Relaxed structures: Pnnm InS(010) on P-4m2 InGaSb2(100) [zincblende (110)]

5 cells of InS(010) on 3 of InGaSb2(100), with [100] along [010]; the film is strained by −1.0% and −3.1% in the plane and +1.2% along its normal. The learned potential PET-MAD placed the film on the substrate, for up to three pairs of terminations. DFT then relaxed up to 6 Å on each side of the interface, with the rest of the substrate held and the rest of the film rigid, and the same atoms of each slab alone.

The interface (15 Ga, 65 In, 50 S and 30 Sb atoms), relaxed in r2SCAN+rVV10:
160
Lattice="4.4447 0 0 0 19.1647 0 0 0 61.44" pbc="T T F"
Sb 2.215 4.46 6.735
Sb 2.215 10.848 6.735
Sb 2.215 17.236 6.735
In 4.438 5.939 7.485
In 4.438 12.327 7.485
In 4.438 18.715 7.485
Ga 2.228 3.246 9.117
Ga 2.228 9.634 9.117
Ga 2.228 16.023 9.117
Sb 0.003 1.752 9.177
Sb 0.003 8.14 9.177
Sb 0.003 14.528 9.177
In 0 0 11.394
Sb 2.222 4.681 11.394
In 0 6.388 11.394
Sb 2.222 11.069 11.394
In 0 12.776 11.394
Sb 2.222 17.457 11.394
Sb 0 1.708 13.617
Ga 2.222 3.194 13.617
Sb 0 8.096 13.617
Ga 2.222 9.582 13.617
Sb 0 14.484 13.617
Ga 2.222 15.971 13.617
In 0 0 15.839
Sb 2.222 4.681 15.839
In 0 6.388 15.839
Sb 2.222 11.069 15.839
In 0 12.776 15.839
Sb 2.222 17.457 15.839
Sb 0 1.708 18.061
Ga 2.222 3.194 18.061
Sb 0 8.096 18.061
Ga 2.222 9.582 18.061
Sb 0 14.484 18.061
Ga 2.222 15.971 18.061
In 0 0 20.284
Sb 2.222 4.681 20.284
In 0 6.388 20.284
Sb 2.222 11.069 20.284
In 0 12.776 20.284
Sb 2.222 17.457 20.284
Ga 2.223 3.057 22.368
Sb 0.003 8.241 22.375
Sb 0.002 1.626 22.55
Ga 2.228 9.668 22.55
Sb 0.001 14.437 22.61
Ga 2.225 15.997 22.568
Sb 2.156 4.751 24.343
In 4.375 6.332 24.331
In 4.435 12.608 24.824
Sb 2.22 17.639 24.764
Sb 2.212 10.902 24.922
In 4.436 0.174 24.991
Ga 2.249 3.633 26.679
Ga 2.372 15.906 26.726
Sb 0.016 7.575 26.776
Ga 2.24 8.98 26.864
Sb 0.149 14.487 26.854
Sb 0.025 2.23 26.959
S 2.186 4.705 28.813
S 2.12 12.413 28.93
S 2.255 16.362 29.034
S 1.948 0.698 29.142
S 2.13 8.839 29.234
In 3.79 6.674 29.408
In 3.744 14.252 29.542
In 3.561 2.616 29.647
In 3.623 18.269 29.903
In 3.477 10.761 30.036
In 0.244 6.605 32.143
In 0.283 2.793 32.193
In 0.279 14.301 32.174
In 0.465 10.455 32.302
In 0.448 18.116 32.291
S 1.95 4.722 32.549
S 2.001 0.912 32.605
S 1.995 8.486 32.574
S 2.015 12.419 32.586
S 2.019 16.167 32.57
S 4.213 2.791 34.682
S 4.213 6.624 34.682
S 4.213 10.457 34.682
S 4.213 14.29 34.682
S 4.213 18.123 34.682
In 2.575 0.877 35.056
In 2.575 4.71 35.056
In 2.575 8.543 35.056
In 2.575 12.376 35.056
In 2.575 16.209 35.056
In 1.55 0.944 37.636
In 1.55 4.777 37.636
In 1.55 8.61 37.636
In 1.55 12.443 37.636
In 1.55 16.276 37.636
S 4.355 2.862 38.008
S 4.355 6.695 38.008
S 4.355 10.528 38.008
S 4.355 14.361 38.008
S 4.355 18.194 38.008
S 2.131 0.944 40.101
S 2.131 4.777 40.101
S 2.131 8.61 40.101
S 2.131 12.442 40.101
S 2.131 16.275 40.101
In 3.772 2.86 40.469
In 3.772 6.693 40.469
In 3.772 10.526 40.469
In 3.772 14.359 40.469
In 3.772 18.192 40.469
In 0.352 2.787 43.049
In 0.352 6.62 43.049
In 0.352 10.453 43.049
In 0.352 14.286 43.049
In 0.352 18.119 43.049
S 1.988 0.867 43.419
S 1.988 4.7 43.419
S 1.988 8.533 43.419
S 1.988 12.366 43.419
S 1.988 16.198 43.419
S 4.213 2.791 45.507
S 4.213 6.624 45.507
S 4.213 10.457 45.507
S 4.213 14.29 45.507
S 4.213 18.123 45.507
In 2.575 0.877 45.881
In 2.575 4.71 45.881
In 2.575 8.543 45.881
In 2.575 12.376 45.881
In 2.575 16.209 45.881
In 1.55 0.944 48.461
In 1.55 4.777 48.461
In 1.55 8.61 48.461
In 1.55 12.443 48.461
In 1.55 16.276 48.461
S 4.355 2.862 48.833
S 4.355 6.695 48.833
S 4.355 10.528 48.833
S 4.355 14.361 48.833
S 4.355 18.194 48.833
S 2.133 0.947 50.943
S 2.133 4.779 50.943
S 2.133 8.613 50.943
S 2.133 12.445 50.943
S 2.133 16.278 50.943
In 3.77 2.86 51.289
In 3.77 6.693 51.289
In 3.77 10.525 51.289
In 3.77 14.358 51.289
In 3.77 18.191 51.289
In 0.652 2.884 53.717
In 0.652 6.717 53.717
In 0.652 10.55 53.717
In 0.652 14.383 53.717
In 0.652 18.216 53.717
S 1.774 0.964 54.711
S 1.774 4.797 54.711
S 1.774 8.63 54.711
S 1.774 12.463 54.711
S 1.774 16.296 54.711

The strained slab of Pnnm InS(010) alone (50 In and 50 S atoms), relaxed in r2SCAN+rVV10:
100
Lattice="4.4447 0 0 0 19.1647 0 0 0 40.32" pbc="T T F"
S 2.336 0.9 7.195
S 2.336 4.732 7.195
S 2.337 8.566 7.194
S 2.336 12.399 7.195
S 2.336 16.232 7.195
In 3.407 2.816 8.227
In 3.407 6.649 8.227
In 3.407 10.482 8.227
In 3.407 14.315 8.227
In 3.407 18.148 8.227
In 0.325 2.812 10.626
In 0.325 6.645 10.626
In 0.325 10.478 10.626
In 0.325 14.31 10.626
In 0.325 18.143 10.626
S 1.969 0.895 10.985
S 1.969 4.728 10.985
S 1.969 8.561 10.985
S 1.969 12.394 10.985
S 1.969 16.227 10.985
S 4.19 2.808 13.085
S 4.19 6.641 13.085
S 4.19 10.474 13.085
S 4.19 14.306 13.085
S 4.19 18.139 13.085
In 2.552 0.894 13.46
In 2.552 4.727 13.46
In 2.552 8.56 13.46
In 2.552 12.393 13.46
In 2.552 16.226 13.46
In 1.527 0.961 16.039
In 1.527 4.794 16.039
In 1.527 8.627 16.039
In 1.527 12.46 16.039
In 1.527 16.293 16.039
S 4.332 2.879 16.411
S 4.332 6.712 16.411
S 4.332 10.544 16.411
S 4.332 14.377 16.411
S 4.332 18.21 16.411
S 2.108 0.96 18.504
S 2.108 4.793 18.504
S 2.108 8.626 18.504
S 2.108 12.459 18.504
S 2.108 16.292 18.504
In 3.749 2.877 18.873
In 3.749 6.71 18.873
In 3.749 10.543 18.873
In 3.749 14.376 18.873
In 3.749 18.209 18.873
In 0.329 2.804 21.453
In 0.329 6.637 21.453
In 0.329 10.47 21.453
In 0.329 14.303 21.453
In 0.329 18.135 21.453
S 1.965 0.883 21.823
S 1.965 4.716 21.823
S 1.965 8.549 21.823
S 1.965 12.382 21.823
S 1.965 16.215 21.823
S 4.19 2.808 23.911
S 4.19 6.641 23.911
S 4.19 10.474 23.911
S 4.19 14.306 23.911
S 4.19 18.139 23.911
In 2.552 0.894 24.285
In 2.552 4.727 24.285
In 2.552 8.56 24.285
In 2.552 12.393 24.285
In 2.552 16.226 24.285
In 1.527 0.961 26.864
In 1.527 4.794 26.864
In 1.527 8.627 26.864
In 1.527 12.46 26.864
In 1.527 16.293 26.864
S 4.332 2.879 27.237
S 4.332 6.712 27.237
S 4.332 10.544 27.237
S 4.332 14.377 27.237
S 4.332 18.21 27.237
S 2.11 0.963 29.347
S 2.11 4.796 29.347
S 2.11 8.629 29.347
S 2.11 12.462 29.347
S 2.11 16.295 29.347
In 3.747 2.876 29.693
In 3.747 6.709 29.693
In 3.747 10.542 29.693
In 3.747 14.375 29.693
In 3.747 18.208 29.693
In 0.629 2.901 32.121
In 0.629 6.734 32.121
In 0.629 10.566 32.121
In 0.629 14.399 32.121
In 0.629 18.232 32.121
S 1.751 0.981 33.114
S 1.751 4.814 33.114
S 1.751 8.647 33.114
S 1.751 12.48 33.114
S 1.751 16.313 33.114

The interface (15 Ga, 65 In, 50 S and 30 Sb atoms), relaxed in r2SCAN+rVV10:
160
Lattice="4.4447 0 0 0 19.1647 0 0 0 61.44" pbc="T T F"
Sb 4.442 1.559 6.635
Sb 4.442 7.947 6.635
Sb 4.442 14.336 6.635
Ga 2.219 2.757 7.496
Ga 2.219 9.146 7.496
Ga 2.219 15.534 7.496
In 0.003 0.08 9.068
In 0.003 6.468 9.068
In 0.003 12.856 9.068
Sb 2.222 4.736 9.228
Sb 2.222 11.124 9.228
Sb 2.222 17.512 9.228
Sb 0 1.708 11.396
Ga 2.222 3.194 11.396
Sb 0 8.096 11.396
Ga 2.222 9.582 11.396
Sb 0 14.484 11.396
Ga 2.222 15.971 11.396
In 0 0 13.618
Sb 2.222 4.681 13.618
In 0 6.388 13.618
Sb 2.222 11.069 13.618
In 0 12.776 13.618
Sb 2.222 17.457 13.618
Sb 0 1.708 15.84
Ga 2.222 3.194 15.84
Sb 0 8.096 15.84
Ga 2.222 9.582 15.84
Sb 0 14.484 15.84
Ga 2.222 15.971 15.84
In 0 0 18.063
Sb 2.222 4.681 18.063
In 0 6.388 18.063
Sb 2.222 11.069 18.063
In 0 12.776 18.063
Sb 2.222 17.457 18.063
Sb 0 1.708 20.285
Ga 2.222 3.194 20.285
Sb 0 8.096 20.285
Ga 2.222 9.582 20.285
Sb 0 14.484 20.285
Ga 2.222 15.971 20.285
In 0.007 6.281 22.403
Sb 2.219 11.215 22.357
Sb 2.229 4.627 22.523
In 4.443 0.046 22.608
In 4.443 12.869 22.561
Sb 2.22 17.427 22.58
Sb 4.394 8.211 24.375
Ga 2.169 9.591 24.383
Sb 4.435 1.882 24.834
Ga 2.213 15.823 24.773
Ga 2.207 3.358 24.898
Sb 4.434 14.339 24.944
In 0.03 6.771 26.68
Sb 2.205 10.628 26.775
Sb 2.356 17.45 26.816
In 0.134 19.087 26.771
Sb 2.255 5.143 26.887
In 4.429 12.275 26.916
S 4.41 15.286 28.978
S 0.038 7.656 29.069
S 4.229 3.62 29.195
S 0.022 0.047 29.309
In 1.602 9.666 29.503
S 4.342 11.716 29.462
In 1.604 17.13 29.569
In 1.443 5.499 29.672
In 1.327 2.002 30.116
In 1.205 13.665 30.251
In 2.537 9.476 32.234
In 2.562 5.671 32.27
In 2.543 17.167 32.25
In 2.749 1.824 32.402
In 2.76 13.307 32.414
S 4.293 3.789 32.698
S 4.244 7.587 32.652
S 4.291 11.354 32.699
S 4.297 15.292 32.673
S 4.299 19.025 32.683
S 2.06 1.825 34.783
S 2.06 5.658 34.783
S 2.06 9.491 34.783
S 2.06 13.324 34.783
S 2.06 17.157 34.783
In 0.423 3.744 35.157
In 0.423 7.577 35.157
In 0.423 11.41 35.157
In 0.423 15.243 35.157
In 0.423 19.076 35.157
In 3.842 3.812 37.737
In 3.842 7.645 37.737
In 3.842 11.478 37.737
In 3.842 15.31 37.737
In 3.842 19.143 37.737
S 2.202 1.896 38.109
S 2.202 5.729 38.109
S 2.202 9.562 38.109
S 2.202 13.395 38.109
S 2.202 17.228 38.109
S 4.423 3.811 40.202
S 4.423 7.644 40.202
S 4.423 11.477 40.202
S 4.423 15.31 40.202
S 4.423 19.143 40.202
In 1.619 1.894 40.571
In 1.619 5.727 40.571
In 1.619 9.56 40.571
In 1.619 13.393 40.571
In 1.619 17.226 40.571
In 2.644 1.821 43.15
In 2.644 5.654 43.15
In 2.644 9.487 43.15
In 2.644 13.32 43.15
In 2.644 17.153 43.15
S 4.28 3.734 43.52
S 4.28 7.567 43.52
S 4.28 11.4 43.52
S 4.28 15.233 43.52
S 4.28 19.066 43.52
S 2.06 1.825 45.608
S 2.06 5.658 45.608
S 2.06 9.491 45.608
S 2.06 13.324 45.608
S 2.06 17.157 45.608
In 0.423 3.744 45.983
In 0.423 7.577 45.983
In 0.423 11.41 45.983
In 0.423 15.243 45.983
In 0.423 19.076 45.983
In 3.842 3.812 48.562
In 3.842 7.645 48.562
In 3.842 11.478 48.562
In 3.842 15.31 48.562
In 3.842 19.143 48.562
S 2.202 1.896 48.934
S 2.202 5.729 48.934
S 2.202 9.562 48.934
S 2.202 13.395 48.934
S 2.202 17.228 48.934
S 4.425 3.814 51.044
S 4.425 7.647 51.044
S 4.425 11.48 51.044
S 4.425 15.313 51.044
S 4.425 19.146 51.044
In 1.617 1.894 51.39
In 1.617 5.727 51.39
In 1.617 9.56 51.39
In 1.617 13.393 51.39
In 1.617 17.226 51.39
In 2.944 1.918 53.819
In 2.944 5.751 53.819
In 2.944 9.584 53.819
In 2.944 13.417 53.819
In 2.944 17.25 53.819
S 4.066 -0.001 54.812
S 4.066 3.832 54.812
S 4.066 7.665 54.812
S 4.066 11.498 54.812
S 4.066 15.331 54.812
